Relaxed point defects in HgCd2Te3 (Cc)

Each is one defect in a periodic cell, named by the atoms that it adds and removes. Nearby atoms may have rearranged, and its site needn't be the most stable one. Unless it was free, the lattice is the bulk crystal's, which may come from another functional.

One interstitial N atom (Cd16Hg8NTe24, charge +2, atomic moments summing to 0.6 μB), loosely relaxed in r2SCAN+rVV10:
49
Lattice="-6.6579 -6.9147 7.5303 -6.6579 6.9147 7.5303 -9.311 -6.9147 -7.5294" pbc="T T T"
Hg -10.724 -8.158 -3.816
Te -11.891 -5.755 -2.895
Te -7.954 -3.525 -2.796
Hg -12.46 -5.843 -0.199
Cd -3.972 -1.012 -0.078
Cd -15.892 -8.036 -0.014
Cd -15.886 -3.512 -0.014
Cd -7.876 -3.418 0.02
Cd -11.925 -1.137 0.022
Hg -16.034 -12.642 0.568
Te -13.225 -3.448 0.949
Te -5.213 -3.341 0.867
Te -1.324 -1.228 0.863
Te -13.277 -8.146 1.032
Te -9.28 -1.184 0.961
Te -8.849 -5.841 1.201
Cd -17.232 -5.713 3.688
Cd -5.321 -3.429 3.654
Cd -5.272 1.108 3.743
Cd -13.225 1.171 3.716
Cd -17.23 -10.337 3.751
Cd -13.296 -3.467 3.773
Hg -9.229 -1.029 3.767
Hg -13.37 -8.074 3.914
Cd -9.62 -5.58 4.021
Te -6.73 -5.862 4.183
Te -14.659 -1.124 4.508
Te -10.651 -8.057 4.664
Te -18.443 -8.025 4.747
Te -14.622 -5.729 4.718
Te -18.666 -3.517 4.674
Te -6.59 -1.174 4.71
Te -10.598 1.24 4.674
Te -6.613 3.388 4.702
Te -10.712 -3.201 4.844
Cd -14.683 -1.283 7.258
Hg -14.663 -5.792 7.548
Cd -18.585 -3.436 7.469
Hg -10.644 1.218 7.487
Cd -10.808 -3.308 7.676
Te -19.933 -5.729 8.408
Te -15.954 -3.462 8.439
Te -8.06 -3.337 8.447
Te -7.969 1.143 8.425
Te -11.986 -5.706 8.468
Te -12.168 -0.882 8.607
N -13.904 0.219 9.835
Cd -15.905 -3.385 11.249
Hg -11.748 -1.337 11.479

One interstitial Ni atom (Cd16Hg8NiTe24, charge +2, atomic moments summing to 1.7 μB), relaxed in r2SCAN+rVV10:
49
Lattice="-6.6579 -6.9147 7.5303 -6.6579 6.9147 7.5303 -9.311 -6.9147 -7.5294" pbc="T T T"
Hg -10.653 -8.083 -3.813
Te -11.969 -5.768 -2.91
Te -8.023 -3.583 -2.767
Cd -12.048 -10.407 -0.073
Hg -12.2 -5.653 -0.147
Cd -15.93 -8.058 -0.015
Cd -7.999 -3.438 0.048
Cd -11.976 -1.119 -0.037
Cd -4.018 -1.145 0.049
Te -5.314 -3.486 0.888
Te -1.34 -1.146 0.875
Te -9.433 -5.835 0.96
Te -13.327 -3.379 0.962
Te -9.358 -1.194 1.03
Te -13.132 -8.048 1.109
Ni -10.552 -8.1 1.861
Cd -17.336 -5.764 3.748
Cd -5.314 -3.452 3.714
Cd -13.267 1.112 3.748
Cd -5.329 1.154 3.708
Cd -17.312 -10.355 3.755
Cd -9.253 -5.725 3.838
Cd -13.261 -3.42 3.776
Hg -9.269 -1.151 3.887
Cd -9.261 3.403 3.852
Hg -13.582 -8.064 4.043
Te -10.702 -8.072 4.552
Te -18.612 -8.065 4.694
Te -6.606 -5.751 4.688
Te -18.633 -3.451 4.667
Te -10.623 -3.462 4.716
Te -14.65 -1.149 4.68
Te -6.57 -1.149 4.712
Te -10.632 1.143 4.72
Te -6.608 3.454 4.691
Te -14.696 -5.638 4.753
Hg -6.666 -5.749 7.52
Cd -10.587 -3.418 7.53
Cd -14.579 -1.133 7.481
Cd -6.659 3.468 7.509
Hg -14.646 -5.912 7.562
Hg -10.599 1.116 7.551
Te -11.965 -5.715 8.415
Te -19.963 -5.764 8.471
Te -16.011 -3.407 8.499
Te -7.922 -3.427 8.473
Te -11.959 -1.158 8.472
Te -7.913 1.149 8.466
Hg -11.972 -1.146 11.299

One interstitial Ni atom (Cd16Hg8NiTe24, charge +4, atomic moments summing to 1.7 μB), loosely relaxed in r2SCAN+rVV10:
49
Lattice="-6.6579 -6.9147 7.5303 -6.6579 6.9147 7.5303 -9.311 -6.9147 -7.5294" pbc="T T T"
Hg -10.656 -8.14 -3.783
Te -11.904 -5.765 -2.915
Te -7.997 -3.482 -2.874
Hg -12.228 -5.769 -0.159
Cd -8.058 -3.391 -0.078
Cd -11.994 -10.352 0.011
Cd -15.906 -8.021 -0.005
Cd -15.913 -3.505 0.002
Cd -12 -1.151 0.012
Cd -4.04 -1.059 -0.041
Hg -16.065 -12.68 0.488
Te -5.351 -3.46 0.936
Te -1.376 -1.25 0.892
Te -13.27 -8.066 0.993
Te -9.206 -5.754 0.981
Te -13.269 -3.454 0.966
Te -9.337 -1.148 0.958
Ni -6.597 -5.774 1.657
Cd -17.312 -10.322 3.724
Cd -13.315 1.145 3.733
Cd -9.495 -5.763 3.846
Cd -17.313 -5.743 3.769
Cd -13.33 -3.463 3.8
Cd -5.299 -3.367 3.83
Hg -9.332 -1.113 3.796
Cd -5.272 1.122 3.77
Cd -9.332 3.441 3.76
Hg -13.379 -8.048 3.852
Te -6.687 -5.778 4.308
Te -10.686 -8.121 4.693
Te -18.594 -8.047 4.719
Te -14.656 -5.743 4.717
Te -18.631 -3.473 4.724
Te -10.674 -3.402 4.709
Te -14.644 -1.144 4.652
Te -6.662 -1.119 4.702
Te -10.668 1.162 4.706
Te -6.679 3.358 4.709
Cd -14.715 -1.203 7.447
Hg -14.738 -5.765 7.546
Cd -10.707 -3.521 7.509
Hg -10.607 1.12 7.512
Te -19.969 -5.754 8.436
Te -8.036 -3.359 8.416
Te -12.049 -5.758 8.476
Te -15.993 -3.454 8.475
Te -12.027 -1.148 8.531
Te -7.979 1.148 8.479
Hg -11.951 -1.295 11.538

One interstitial Ni atom (Cd16Hg8NiTe24, charge +1, atomic moments summing to 0.9 μB), loosely relaxed in r2SCAN+rVV10:
49
Lattice="-6.6579 -6.9147 7.5303 -6.6579 6.9147 7.5303 -9.311 -6.9147 -7.5294" pbc="T T T"
Hg -10.74 -8.071 -3.677
Te -12.017 -5.702 -2.861
Te -7.946 -3.481 -2.862
Cd -15.903 -8.053 -0.057
Hg -11.992 -5.677 -0.034
Cd -7.953 -3.424 -0.046
Cd -11.983 -1.141 -0.035
Cd -3.959 -1.145 -0.001
Cd -15.978 -3.443 0.068
Hg -15.998 -12.679 0.169
Te -13.221 -8.07 0.822
Te -9.292 -5.741 0.824
Te -5.306 -3.454 0.895
Te -13.308 -3.416 0.939
Te -9.325 -1.177 0.909
Te -1.342 -1.168 1.01
Hg -13.508 -8.071 3.584
Cd -9.354 -5.739 3.605
Cd -17.278 -10.362 3.737
Cd -17.266 -5.776 3.724
Cd -5.367 -3.468 3.701
Hg -9.35 -1.152 3.747
Cd -5.358 1.138 3.689
Cd -13.29 -3.432 3.759
Cd -13.29 1.107 3.755
Te -18.617 -8.063 4.675
Te -10.568 -8.074 4.685
Te -14.599 -5.753 4.675
Te -18.676 -3.529 4.666
Te -10.624 -3.483 4.67
Te -14.666 -1.161 4.673
Te -6.659 -1.158 4.658
Te -10.628 1.16 4.686
Te -6.697 3.491 4.743
Te -6.699 -5.803 4.793
Hg -14.638 -5.83 7.512
Cd -18.618 -3.516 7.478
Cd -10.612 -3.466 7.49
Cd -14.628 -1.147 7.487
Hg -10.626 1.154 7.527
Te -11.962 -5.751 8.416
Te -15.945 -3.473 8.359
Te -7.966 -3.394 8.448
Te -11.961 -1.165 8.398
Te -7.951 1.128 8.438
Te -19.947 -5.772 8.467
Cd -16.027 -3.502 11.14
Hg -11.924 -1.135 11.209
Ni -14.589 -1.138 12.036

One interstitial Ni atom (Cd16Hg8NiTe24, charge +3, atomic moments summing to 1 μB), loosely relaxed in r2SCAN+rVV10:
49
Lattice="-6.6579 -6.9147 7.5303 -6.6579 6.9147 7.5303 -9.311 -6.9147 -7.5294" pbc="T T T"
Hg -10.653 -8.141 -3.783
Te -11.886 -5.762 -2.9
Te -7.99 -3.483 -2.878
Hg -12.227 -5.773 -0.15
Cd -8.063 -3.398 -0.082
Cd -11.99 -10.343 0
Cd -15.911 -8.015 -0.009
Cd -15.92 -3.511 0.004
Cd -11.991 -1.162 0.003
Cd -4.033 -1.053 -0.041
Hg -16.062 -12.677 0.447
Te -5.359 -3.458 0.941
Te -1.375 -1.243 0.893
Te -13.281 -8.07 0.991
Te -9.224 -5.762 0.974
Te -13.278 -3.454 0.964
Te -9.339 -1.152 0.959
Ni -6.612 -5.773 1.695
Cd -17.302 -10.32 3.723
Cd -13.309 1.148 3.706
Hg -13.381 -8.037 3.842
Cd -17.31 -5.751 3.755
Cd -9.49 -5.763 3.849
Cd -13.328 -3.469 3.793
Cd -5.293 -3.357 3.839
Hg -9.33 -1.115 3.786
Cd -5.252 1.118 3.784
Cd -9.318 3.45 3.758
Te -6.685 -5.768 4.363
Te -14.638 -1.143 4.645
Te -18.594 -8.051 4.719
Te -10.688 -8.117 4.698
Te -14.667 -5.738 4.724
Te -18.627 -3.478 4.717
Te -10.675 -3.407 4.716
Te -6.664 -1.115 4.709
Te -10.671 1.169 4.691
Te -6.675 3.353 4.72
Cd -14.711 -1.21 7.436
Hg -14.728 -5.767 7.54
Cd -10.704 -3.529 7.511
Hg -10.629 1.117 7.5
Te -19.971 -5.753 8.408
Te -8.036 -3.361 8.419
Te -12.045 -5.759 8.497
Te -15.998 -3.453 8.478
Te -12.032 -1.153 8.537
Te -7.995 1.148 8.477
Hg -11.955 -1.29 11.554

One interstitial Ni atom (Cd32Hg16NiTe48), loosely relaxed in r2SCAN+rVV10:
97
Lattice="-7.9844 -13.8294 0.0004 -7.9844 13.8294 0.0004 5.3313 0 -15.0601" pbc="T T T"
Hg 1.337 -5.777 -15.054
Hg -6.634 -5.74 -15.053
Cd -2.667 10.379 -15.056
Hg -2.67 -12.68 -15.026
Cd -2.655 -3.437 -15.019
Cd -6.67 -1.144 -15.032
Cd 1.321 -1.111 -15.013
Cd 1.316 3.433 -14.978
Cd -6.651 3.454 -15.044
Cd -2.671 5.737 -15.037
Hg -2.677 1.174 -14.847
Te -3.996 -10.364 -14.092
Te -0.024 -8.072 -14.122
Te -3.98 -5.762 -14.104
Te -8.003 -3.451 -14.102
Te 0.013 -3.448 -14.115
Te -4.019 -1.174 -14.055
Te 3.989 -1.153 -14.092
Te -7.976 1.159 -14.081
Te 0.002 5.768 -14.122
Te -3.985 8.066 -14.114
Te -0.002 1.153 -13.987
Te -4.03 3.509 -14.006
Cd -4.001 -10.38 -11.279
Cd -3.997 -5.774 -11.291
Cd -8.018 -3.477 -11.278
Cd 0.009 -3.459 -11.298
Cd -7.951 1.154 -11.263
Hg -8.021 5.769 -11.293
Hg 0.015 5.763 -11.304
Cd -3.996 8.068 -11.298
Hg -3.999 12.68 -11.275
Hg -4.025 -1.169 -11.226
Cd -0.012 1.144 -11.179
Cd -4.013 3.477 -11.188
Te -9.313 -1.15 -10.353
Te -5.316 -8.074 -10.329
Te -1.343 -5.745 -10.341
Te -5.359 -3.498 -10.34
Te -1.34 -1.181 -10.321
Te -5.317 1.153 -10.274
Te 2.661 1.156 -10.308
Te -9.325 3.444 -10.347
Te -1.333 3.473 -10.313
Te -5.358 5.797 -10.33
Te -1.348 8.05 -10.326
Te -5.325 10.365 -10.336
Hg -5.319 -12.673 -7.481
Cd -5.343 -8.087 -7.512
Hg -9.328 -5.788 -7.494
Hg -1.338 -5.758 -7.511
Cd -5.351 -3.477 -7.532
Cd -9.329 -1.177 -7.545
Cd -1.344 -1.16 -7.513
Cd -9.345 3.475 -7.535
Cd -1.328 3.471 -7.508
Cd -5.349 5.8 -7.523
Cd -5.332 10.383 -7.521
Hg -5.374 1.099 -7.419
Te -2.678 -8.063 -6.57
Te -6.664 -5.782 -6.561
Te -10.661 -3.463 -6.571
Te -2.701 -3.445 -6.574
Te -6.698 -1.21 -6.559
Te 1.317 -1.157 -6.569
Te -10.629 1.144 -6.582
Te -2.658 1.158 -6.6
Te -6.678 3.483 -6.63
Te -2.705 5.736 -6.554
Te -6.665 -10.368 -6.538
Te -6.67 8.093 -6.549
Cd -10.638 -3.526 -3.757
Cd -2.849 -3.371 -3.767
Cd -10.724 1.136 -3.786
Cd -2.389 1.138 -3.821
Cd -6.716 3.422 -3.841
Cd -6.617 -10.284 -3.715
Cd -6.699 -5.868 -3.746
Hg -6.834 -1.191 -3.682
Hg -2.929 5.593 -3.732
Hg -10.557 5.798 -3.74
Cd -6.729 8.156 -3.73
Hg -6.611 12.594 -3.747
Ni -5.712 0.988 -3.103
Te -8.151 -8.101 -2.827
Te -4.026 -5.76 -2.825
Te -7.996 -3.538 -2.784
Te -11.942 -1.204 -2.792
Te -3.964 -0.942 -2.759
Te 0.183 1.164 -2.781
Te -11.944 3.489 -2.799
Te -7.909 5.766 -2.799
Te -4.048 8.04 -2.816
Te -8.13 10.408 -2.813
Te -4.069 3.163 -2.737
Te -8.121 1.298 -2.612
Cd -8.006 -8.07 -0.019
